Relaxed structures from a DFT study of SiH(NMe2)3 adsorbed on AlN(0001), with NH2 on three in four of the top Al atoms and NH3 on the rest

They can include metastable forms and reference structures, such as a clean host or a free molecule. Learned potentials proposed many of the starting structures, and made any amorphous part.

A slab (Al48C6H55N63Si), relaxed in r2SCAN+rVV10 with the first 57 atoms held:
173
Lattice="10.7517 0 0 -5.3759 9.3113 0 0 0 33" pbc="T T F"
H 1.787 0.009 5
H -0.886 1.552 5
H 1.786 3.095 5
H 7.163 3.113 5
H 4.49 4.656 5
H 1.787 6.216 5
H 7.163 6.199 5
H -0.885 7.759 5
H 1.787 9.303 5
N 7.169 0.002 6.022
N 4.48 1.552 6.023
N 9.854 1.552 6.022
N 1.793 3.106 6.022
N 7.169 3.103 6.022
N -0.896 4.656 6.023
N 4.478 4.656 6.022
N -3.583 6.209 6.023
N 1.793 6.206 6.022
N -0.897 7.76 6.023
N 4.48 7.759 6.023
N -3.583 9.31 6.023
Al 3.621 0.063 6.587
Al 0.896 1.552 6.617
Al 6.199 1.552 6.587
Al 3.62 3.041 6.587
Al -1.755 3.167 6.587
Al 0.823 4.656 6.587
Al 6.272 4.656 6.617
Al -1.755 6.144 6.587
Al 3.62 6.271 6.587
Al 0.896 7.76 6.617
Al 6.199 7.759 6.587
Al 3.621 9.248 6.587
N 3.584 0 8.482
N 8.96 0 8.482
N 0.896 1.552 8.482
N 6.272 1.552 8.482
N -1.792 3.104 8.482
N 3.584 3.104 8.482
N 0.896 4.656 8.482
N 6.272 4.656 8.482
N -1.792 6.207 8.482
N 3.584 6.207 8.482
N -4.48 7.759 8.482
N 0.896 7.759 8.482
Al 1.792 0 9.07
Al 7.168 0 9.07
Al -0.896 1.552 9.07
Al 4.48 1.552 9.07
Al 1.792 3.104 9.07
Al 7.168 3.104 9.07
Al -0.896 4.656 9.07
Al 4.48 4.656 9.07
Al -3.584 6.207 9.07
Al 1.792 6.207 9.07
Al -0.896 7.759 9.07
Al 4.48 7.759 9.07
N 1.791 0.007 10.946
N 7.163 6.203 10.946
N -0.889 7.756 10.946
N -0.892 1.549 10.952
N 4.481 1.554 10.959
N 1.787 3.102 10.951
N 7.169 3.108 10.952
N -0.895 4.654 10.958
N 4.484 4.651 10.95
N 1.794 6.213 10.95
N 4.479 7.759 10.958
N 1.788 9.31 10.951
Al 8.954 0.003 11.568
Al 0.895 1.553 11.583
Al 6.279 1.556 11.566
Al 3.576 3.108 11.566
Al 8.961 3.096 11.569
Al 0.902 4.661 11.564
Al 6.271 4.654 11.584
Al -1.798 6.211 11.554
Al 3.587 6.199 11.564
Al -4.473 7.762 11.554
Al 0.898 7.76 11.581
Al -1.793 9.303 11.553
N 0.901 4.676 13.447
N -1.804 6.212 13.43
N 3.6 6.192 13.447
N -4.469 7.767 13.429
N -1.79 9.297 13.428
N 0.896 1.552 13.461
N 6.277 1.563 13.451
N -1.782 3.095 13.454
N 3.564 3.101 13.452
N 6.271 4.654 13.463
N 0.898 7.76 13.46
N 3.573 9.307 13.453
Al 4.474 1.545 13.963
Al -0.898 4.665 13.971
Al 4.49 7.756 13.97
Al 1.802 0.004 14.065
Al 7.155 0.004 14.089
Al 9.859 1.537 14.093
Al 1.766 3.112 14.082
Al 7.18 3.112 14.091
Al 4.485 4.633 14.087
Al 1.813 6.223 14.076
Al 7.16 6.212 14.066
Al -0.896 7.749 14.065
N 1.872 0.091 15.929
N 7.004 0.054 15.935
N 9.887 1.377 15.938
N 4.427 1.466 15.889
N 1.559 3.155 15.921
N 7.294 3.216 15.936
N 4.536 4.452 15.928
N -0.935 4.745 15.903
N 7.047 6.23 15.93
N 1.944 6.369 15.916
N -0.852 7.643 15.929
N 4.577 7.738 15.901
H 1.016 0.549 16.241
H 5.218 0.886 16.2
H 3.528 1.026 16.174
H -1.831 4.349 16.215
H 7.069 5.261 16.244
H -0.868 5.746 16.182
H 5.415 7.183 16.177
H -0.03 8.159 16.242
H 4.675 8.709 16.222
H 4.518 2.415 16.262
H -0.153 4.187 16.264
H 3.707 7.329 16.256
H 7.181 0.92 16.423
H 9.049 1.097 16.425
H 7.949 2.637 16.44
H 1.81 3.995 16.424
H 3.695 4.194 16.424
H 2.534 5.717 16.415
H -2.912 6.654 16.398
H -1.62 8.108 16.398
H -3.531 8.501 16.392
H -0.359 2.074 16.472
H 1.863 2.364 16.474
H 6.436 3.326 16.462
H 5.06 5.101 16.501
H 1.099 6.514 16.454
H 1.984 8.58 16.465
H 3.349 2.736 18.093
H 2.813 6.871 18.445
H 0.639 5.857 18.456
H 5.57 2.425 18.594
H 2.137 0.874 18.714
H 4.196 6.03 19.171
H 6.616 3.692 19.254
H 0.4 4.292 19.255
N 2.371 5.002 19.308
C 0.94 5.237 19.31
C 3.131 6.237 19.282
Si 3.08 3.436 19.369
C 5.822 2.973 19.503
H 0.595 0.874 19.58
C 1.673 1.059 19.685
N 4.653 3.645 20.026
N 1.921 2.417 20.119
H 6.239 2.256 20.225
H 0.619 5.766 20.219
H 2.988 6.819 20.205
H 2.065 0.319 20.399
H 5.672 5.129 21.13
C 4.905 4.353 21.261
H 0.223 2.606 21.355
C 1.315 2.728 21.394
H 3.995 4.842 21.614
H 1.523 3.762 21.675
H 5.254 3.676 22.053
H 1.69 2.076 22.196

A slab (Al48C6H55N63Si), relaxed in r2SCAN+rVV10 with the first 57 atoms held:
173
Lattice="10.7517 0 0 -5.3759 9.3113 0 0 0 33" pbc="T T F"
H 1.787 0.009 5
H -0.886 1.552 5
H 1.786 3.095 5
H 7.163 3.113 5
H 4.49 4.656 5
H 1.787 6.216 5
H 7.163 6.199 5
H -0.885 7.759 5
H 1.787 9.303 5
N 7.169 0.002 6.022
N 4.48 1.552 6.023
N 9.854 1.552 6.022
N 1.793 3.106 6.022
N 7.169 3.103 6.022
N -0.896 4.656 6.023
N 4.478 4.656 6.022
N -3.583 6.209 6.023
N 1.793 6.206 6.022
N -0.897 7.76 6.023
N 4.48 7.759 6.023
N -3.583 9.31 6.023
Al 3.621 0.063 6.587
Al 0.896 1.552 6.617
Al 6.199 1.552 6.587
Al 3.62 3.041 6.587
Al -1.755 3.167 6.587
Al 0.823 4.656 6.587
Al 6.272 4.656 6.617
Al -1.755 6.144 6.587
Al 3.62 6.271 6.587
Al 0.896 7.76 6.617
Al 6.199 7.759 6.587
Al 3.621 9.248 6.587
N 3.584 0 8.482
N 8.96 0 8.482
N 0.896 1.552 8.482
N 6.272 1.552 8.482
N -1.792 3.104 8.482
N 3.584 3.104 8.482
N 0.896 4.656 8.482
N 6.272 4.656 8.482
N -1.792 6.207 8.482
N 3.584 6.207 8.482
N -4.48 7.759 8.482
N 0.896 7.759 8.482
Al 1.792 0 9.07
Al 7.168 0 9.07
Al -0.896 1.552 9.07
Al 4.48 1.552 9.07
Al 1.792 3.104 9.07
Al 7.168 3.104 9.07
Al -0.896 4.656 9.07
Al 4.48 4.656 9.07
Al -3.584 6.207 9.07
Al 1.792 6.207 9.07
Al -0.896 7.759 9.07
Al 4.48 7.759 9.07
N 1.789 0.005 10.947
N 1.788 3.101 10.947
N 4.485 4.654 10.949
N 1.791 6.213 10.948
N 7.164 6.202 10.948
N -0.89 7.76 10.947
N -0.894 1.55 10.954
N 4.481 1.553 10.957
N 7.168 3.106 10.954
N -0.896 4.654 10.957
N 4.479 7.759 10.956
N 1.788 9.31 10.953
Al 8.954 0.001 11.568
Al 0.896 1.553 11.581
Al 6.277 1.554 11.571
Al 3.578 3.108 11.56
Al 8.959 3.099 11.569
Al 0.903 4.658 11.56
Al 6.272 4.654 11.584
Al -1.795 6.213 11.555
Al 3.583 6.201 11.56
Al -4.475 7.759 11.557
Al 0.897 7.76 11.584
Al -1.795 9.306 11.556
N 3.572 3.107 13.439
N 0.905 4.664 13.438
N -1.796 6.216 13.431
N 3.586 6.196 13.439
N -4.474 7.759 13.434
N -1.796 9.306 13.432
N 0.895 1.553 13.46
N 6.272 1.56 13.46
N -1.785 3.1 13.457
N 6.273 4.651 13.465
N 0.898 7.761 13.465
N 3.574 9.303 13.454
Al 4.468 1.551 13.976
Al -0.893 4.668 13.971
Al 4.487 7.75 13.977
Al 7.156 0.002 14.092
Al 9.859 1.537 14.077
Al 1.781 3.106 14.075
Al 7.178 3.11 14.094
Al 4.482 4.645 14.072
Al -3.583 6.21 14.072
Al 1.799 6.216 14.075
Al -0.899 7.76 14.071
Al -3.582 9.31 14.072
N 1.827 0.054 15.934
N 7.023 0.053 15.941
N 9.901 1.388 15.917
N 4.376 1.561 15.913
N 1.681 3.144 15.939
N 7.267 3.201 15.937
N 4.508 4.545 15.935
N -0.834 4.759 15.902
N 7.107 6.21 15.934
N 1.882 6.289 15.939
N -0.866 7.71 15.933
N 4.522 7.671 15.916
H 0.936 0.46 16.225
H 3.489 1.098 16.193
H 4.402 2.545 16.229
H 0.005 4.247 16.222
H 7.195 5.237 16.231
H -0.789 5.761 16.176
H 5.368 7.14 16.197
H 3.659 7.196 16.23
H -0.066 8.271 16.229
H 5.166 1.034 16.292
H 1.639 2.211 16.336
H -1.675 4.345 16.305
H 5.331 5.005 16.311
H 1.092 6.787 16.336
H 4.578 8.622 16.29
H 7.157 0.952 16.384
H 9.048 1.105 16.379
H 7.979 2.699 16.447
H 2.5 3.549 16.38
H 3.741 5.041 16.378
H 1.827 5.376 16.378
H -2.862 6.667 16.389
H -1.652 8.16 16.385
H -3.546 8.458 16.385
H -0.415 2.107 16.479
H 6.441 3.274 16.515
H 2.036 8.641 16.53
H -1.048 3.016 18.106
H 5.865 2.049 18.531
H 5.958 4.436 18.46
H 0.429 4.712 18.597
H 0.169 1.149 18.734
H -0.135 6.289 19.174
C 6.601 4.459 19.35
H 7.283 5.303 19.251
Si -1.701 3.12 19.432
H 7.051 1.14 19.488
C 6.469 2.06 19.451
N 7.339 3.218 19.492
C 0.075 5.253 19.477
H 4.927 9.076 19.646
C -0.166 0.824 19.721
N -1.106 4.616 20.023
N 9.466 1.625 20.168
H 5.949 4.636 20.217
H 0.896 5.279 20.207
H 5.765 2.06 20.295
H 0.69 0.887 20.409
H -1.845 6.287 21.076
C -1.575 5.235 21.243
H 8.63 0.194 21.471
C 8.977 1.236 21.474
H -2.46 4.718 21.617
H 8.138 1.868 21.77
H -0.808 5.213 22.03
H 9.757 1.32 22.245

A slab (Al48C6H55N63Si), relaxed in r2SCAN+rVV10 with the first 57 atoms held:
173
Lattice="10.7517 0 0 -5.3759 9.3113 0 0 0 33" pbc="T T F"
H 1.787 0.009 5
H -0.886 1.552 5
H 1.786 3.095 5
H 7.163 3.113 5
H 4.49 4.656 5
H 1.787 6.216 5
H 7.163 6.199 5
H -0.885 7.759 5
H 1.787 9.303 5
N 7.169 0.002 6.022
N 4.48 1.552 6.023
N 9.854 1.552 6.022
N 1.793 3.106 6.022
N 7.169 3.103 6.022
N -0.896 4.656 6.023
N 4.478 4.656 6.022
N -3.583 6.209 6.023
N 1.793 6.206 6.022
N -0.897 7.76 6.023
N 4.48 7.759 6.023
N -3.583 9.31 6.023
Al 3.621 0.063 6.587
Al 0.896 1.552 6.617
Al 6.199 1.552 6.587
Al 3.62 3.041 6.587
Al -1.755 3.167 6.587
Al 0.823 4.656 6.587
Al 6.272 4.656 6.617
Al -1.755 6.144 6.587
Al 3.62 6.271 6.587
Al 0.896 7.76 6.617
Al 6.199 7.759 6.587
Al 3.621 9.248 6.587
N 3.584 0 8.482
N 8.96 0 8.482
N 0.896 1.552 8.482
N 6.272 1.552 8.482
N -1.792 3.104 8.482
N 3.584 3.104 8.482
N 0.896 4.656 8.482
N 6.272 4.656 8.482
N -1.792 6.207 8.482
N 3.584 6.207 8.482
N -4.48 7.759 8.482
N 0.896 7.759 8.482
Al 1.792 0 9.07
Al 7.168 0 9.07
Al -0.896 1.552 9.07
Al 4.48 1.552 9.07
Al 1.792 3.104 9.07
Al 7.168 3.104 9.07
Al -0.896 4.656 9.07
Al 4.48 4.656 9.07
Al -3.584 6.207 9.07
Al 1.792 6.207 9.07
Al -0.896 7.759 9.07
Al 4.48 7.759 9.07
N 1.79 0.008 10.946
N 7.163 6.203 10.945
N -0.89 7.757 10.946
N -0.892 1.55 10.952
N 4.481 1.554 10.957
N 1.786 3.103 10.951
N 7.169 3.108 10.951
N -0.895 4.654 10.958
N 4.483 4.652 10.951
N 1.794 6.212 10.951
N 4.478 7.759 10.958
N 1.787 9.31 10.952
Al 8.954 0.004 11.566
Al 0.895 1.554 11.584
Al 6.278 1.556 11.567
Al 3.575 3.106 11.565
Al 8.96 3.097 11.568
Al 0.902 4.661 11.567
Al 6.272 4.654 11.581
Al -1.798 6.212 11.553
Al 3.585 6.199 11.566
Al -4.473 7.763 11.553
Al 0.897 7.759 11.581
Al -1.793 9.305 11.553
N 3.563 3.098 13.449
N -1.805 6.212 13.428
N -4.469 7.769 13.428
N -1.79 9.3 13.428
N 3.572 9.31 13.45
N 0.895 1.554 13.464
N 6.275 1.564 13.452
N -1.783 3.097 13.454
N 0.902 4.675 13.452
N 6.273 4.655 13.459
N 3.597 6.193 13.452
N 0.896 7.757 13.459
Al 4.474 1.545 13.971
Al -0.899 4.666 13.972
Al 4.489 7.76 13.966
Al 1.801 0.005 14.066
Al 7.154 0.002 14.084
Al 9.857 1.539 14.091
Al 1.768 3.111 14.087
Al 7.179 3.114 14.091
Al 4.488 4.63 14.076
Al 1.81 6.224 14.088
Al 7.159 6.214 14.064
Al -0.898 7.75 14.06
N 1.88 0.102 15.929
N 7.006 0.067 15.928
N 9.896 1.395 15.937
N 4.42 1.476 15.903
N 1.583 3.177 15.931
N 7.297 3.221 15.936
N 4.542 4.428 15.916
N -0.937 4.758 15.904
N 7.042 6.235 15.927
N 1.934 6.364 15.925
N -0.853 7.646 15.923
N 4.586 7.774 15.893
H 1.036 0.575 16.247
H 5.21 0.9 16.219
H 3.518 1.031 16.178
H -1.835 4.368 16.217
H 7.065 5.266 16.241
H -0.867 5.762 16.175
H 5.415 7.212 16.177
H -0.022 8.153 16.225
H 4.702 8.751 16.196
H 4.51 2.434 16.261
H -0.161 4.202 16.275
H 3.721 7.39 16.28
H 7.181 0.952 16.38
H 9.07 1.123 16.448
H 7.967 2.653 16.433
H 1.783 4.058 16.385
H 3.659 4.228 16.364
H 2.594 5.804 16.444
H -2.916 6.66 16.393
H -1.613 8.122 16.395
H -3.527 8.518 16.403
H -0.33 2.088 16.455
H 1.909 2.421 16.518
H 6.442 3.314 16.47
H 5.04 5.101 16.484
H 1.122 6.532 16.504
H 2.011 8.618 16.477
H 3.979 6.144 18.098
H 0.657 8.55 18.395
H 7.934 0.681 18.567
H 6.201 6.436 18.641
H 3.375 3.991 18.678
H 0.69 6.939 19.128
H 1.781 3.553 19.317
C 1.009 7.973 19.259
C 8.301 0.108 19.43
H 9.39 0.138 19.422
Si 3.494 6.686 19.389
N 2.452 8.051 19.381
C 2.744 4.021 19.568
C 6.266 6.879 19.637
H -3.873 7.789 19.555
N 2.559 5.386 20.012
N 4.948 7.188 20.147
H 0.508 8.377 20.151
H 7.947 0.625 20.333
H 3.222 3.398 20.338
H 6.806 6.178 20.29
H 0.762 5.076 21.072
C 1.771 5.482 21.222
H 1.669 6.524 21.528
C 4.968 7.799 21.458
H 5.535 8.741 21.452
H 3.953 8.024 21.79
H 2.229 4.926 22.053
H 5.433 7.142 22.207

A slab (Al48C6H55N63Si), relaxed in r2SCAN+rVV10 with the first 57 atoms held:
173
Lattice="10.7517 0 0 -5.3759 9.3113 0 0 0 33" pbc="T T F"
H 1.787 0.009 5
H -0.886 1.552 5
H 1.786 3.095 5
H 7.163 3.113 5
H 4.49 4.656 5
H 1.787 6.216 5
H 7.163 6.199 5
H -0.885 7.759 5
H 1.787 9.303 5
N 7.169 0.002 6.022
N 4.48 1.552 6.023
N 9.854 1.552 6.022
N 1.793 3.106 6.022
N 7.169 3.103 6.022
N -0.896 4.656 6.023
N 4.478 4.656 6.022
N -3.583 6.209 6.023
N 1.793 6.206 6.022
N -0.897 7.76 6.023
N 4.48 7.759 6.023
N -3.583 9.31 6.023
Al 3.621 0.063 6.587
Al 0.896 1.552 6.617
Al 6.199 1.552 6.587
Al 3.62 3.041 6.587
Al -1.755 3.167 6.587
Al 0.823 4.656 6.587
Al 6.272 4.656 6.617
Al -1.755 6.144 6.587
Al 3.62 6.271 6.587
Al 0.896 7.76 6.617
Al 6.199 7.759 6.587
Al 3.621 9.248 6.587
N 3.584 0 8.482
N 8.96 0 8.482
N 0.896 1.552 8.482
N 6.272 1.552 8.482
N -1.792 3.104 8.482
N 3.584 3.104 8.482
N 0.896 4.656 8.482
N 6.272 4.656 8.482
N -1.792 6.207 8.482
N 3.584 6.207 8.482
N -4.48 7.759 8.482
N 0.896 7.759 8.482
Al 1.792 0 9.07
Al 7.168 0 9.07
Al -0.896 1.552 9.07
Al 4.48 1.552 9.07
Al 1.792 3.104 9.07
Al 7.168 3.104 9.07
Al -0.896 4.656 9.07
Al 4.48 4.656 9.07
Al -3.584 6.207 9.07
Al 1.792 6.207 9.07
Al -0.896 7.759 9.07
Al 4.48 7.759 9.07
N 1.791 0.007 10.946
N 7.162 6.203 10.945
N -0.889 7.756 10.945
N -0.892 1.549 10.951
N 4.481 1.554 10.958
N 1.787 3.103 10.951
N 7.169 3.108 10.952
N -0.894 4.654 10.958
N 4.483 4.651 10.951
N 1.794 6.213 10.951
N 4.478 7.759 10.958
N 1.788 9.31 10.952
Al 8.954 0.003 11.567
Al 0.895 1.554 11.582
Al 6.278 1.556 11.567
Al 3.576 3.107 11.567
Al 8.96 3.096 11.567
Al 0.903 4.662 11.566
Al 6.271 4.654 11.584
Al -1.799 6.211 11.552
Al 3.586 6.198 11.567
Al -4.473 7.762 11.552
Al 0.898 7.759 11.582
Al -1.792 9.304 11.552
N -1.806 6.21 13.426
N -4.47 7.769 13.427
N -1.787 9.298 13.426
N 0.896 1.554 13.461
N 6.275 1.565 13.452
N -1.783 3.093 13.451
N 3.564 3.099 13.453
N 0.902 4.676 13.451
N 6.271 4.654 13.463
N 3.598 6.192 13.453
N 0.898 7.759 13.461
N 3.573 9.308 13.451
Al 4.475 1.544 13.97
Al -0.9 4.663 13.965
Al 4.49 7.758 13.969
Al 1.804 0.005 14.059
Al 7.155 0.005 14.087
Al 9.859 1.537 14.09
Al 1.768 3.111 14.085
Al 7.179 3.113 14.091
Al 4.486 4.631 14.088
Al 1.81 6.225 14.086
Al 7.159 6.215 14.063
Al -0.898 7.747 14.059
N 1.883 0.125 15.914
N 7.006 0.056 15.93
N 9.892 1.379 15.936
N 4.424 1.469 15.902
N 1.576 3.169 15.928
N 7.298 3.219 15.937
N 4.533 4.438 15.931
N -0.937 4.745 15.892
N 7.021 6.226 15.922
N 1.953 6.362 15.93
N -0.837 7.622 15.916
N 4.581 7.751 15.899
H 1.016 0.559 16.229
H 5.209 0.882 16.213
H 3.515 1.033 16.171
H -1.836 4.36 16.209
H 7.069 5.258 16.235
H -0.863 5.751 16.158
H 5.416 7.186 16.17
H -0.018 8.142 16.228
H 4.692 8.726 16.208
H 4.523 2.418 16.272
H -0.162 4.187 16.262
H 3.71 7.36 16.269
H 7.171 0.92 16.425
H 9.054 1.099 16.424
H 7.96 2.639 16.431
H 1.789 4.034 16.403
H 3.677 4.183 16.403
H 2.602 5.747 16.4
H -2.985 6.685 16.43
H -1.603 8.041 16.429
H -3.446 8.568 16.432
H -0.356 2.077 16.469
H 1.888 2.392 16.496
H 6.442 3.311 16.468
H 5.048 5.093 16.505
H 1.128 6.475 16.505
H 1.976 8.58 16.464
H -4.684 8.573 18.292
H -0.671 9.069 18.349
H -1.175 6.295 18.436
H 2.138 1.209 18.497
H -2.609 5.258 18.454
H 0.814 8.14 18.61
C -1.73 5.572 19.039
C 0.145 8.897 19.05
H 6.101 0.516 19.141
H -1.095 4.685 19.177
H 6.477 7.085 19.156
C -4.312 8.172 19.241
C 2.395 0.847 19.5
N -2.99 8.706 19.524
H 3.383 1.226 19.763
H 5.703 8.437 20.016
H 1.668 1.277 20.206
N -2.104 6.152 20.31
N -0.375 8.484 20.333
Si -1.942 7.836 20.584
H 6.931 4.962 20.673
H 1.342 7.418 20.98
C -2.873 5.261 21.147
C 0.668 8.224 21.305
H -2.312 4.342 21.362
H 1.278 9.121 21.469
H -2.245 7.992 22.035
H -3.109 5.742 22.097
H 0.233 7.933 22.262

The free adsorbate (C6H19N3Si), relaxed in r2SCAN+rVV10:
29
C6H19N3Si
Si 0.071 -0.218 -0.651
H 0.293 -0.814 -1.996
C -1.207 -2.66 -0.309
N -1.052 -1.281 0.098
C -1.606 -1.015 1.408
H -0.716 -3.356 0.387
H -0.779 -2.815 -1.3
H -2.269 -2.937 -0.352
H -1.463 0.033 1.675
H -1.136 -1.633 2.187
H -2.684 -1.225 1.429
C -2.064 1.567 -0.666
N -0.637 1.343 -0.559
C 0.122 2.563 -0.739
H -2.606 0.628 -0.57
H -2.33 2.02 -1.631
H -2.413 2.25 0.121
H -0.099 3.035 -1.707
H 1.19 2.357 -0.696
H -0.122 3.294 0.043
C 1.897 0.569 1.28
N 1.655 -0.048 -0.006
C 2.783 -0.817 -0.484
H 1.023 1.138 1.599
H 2.749 1.261 1.23
H 2.124 -0.174 2.058
H 3.055 -1.628 0.207
H 2.556 -1.261 -1.454
H 3.668 -0.178 -0.604
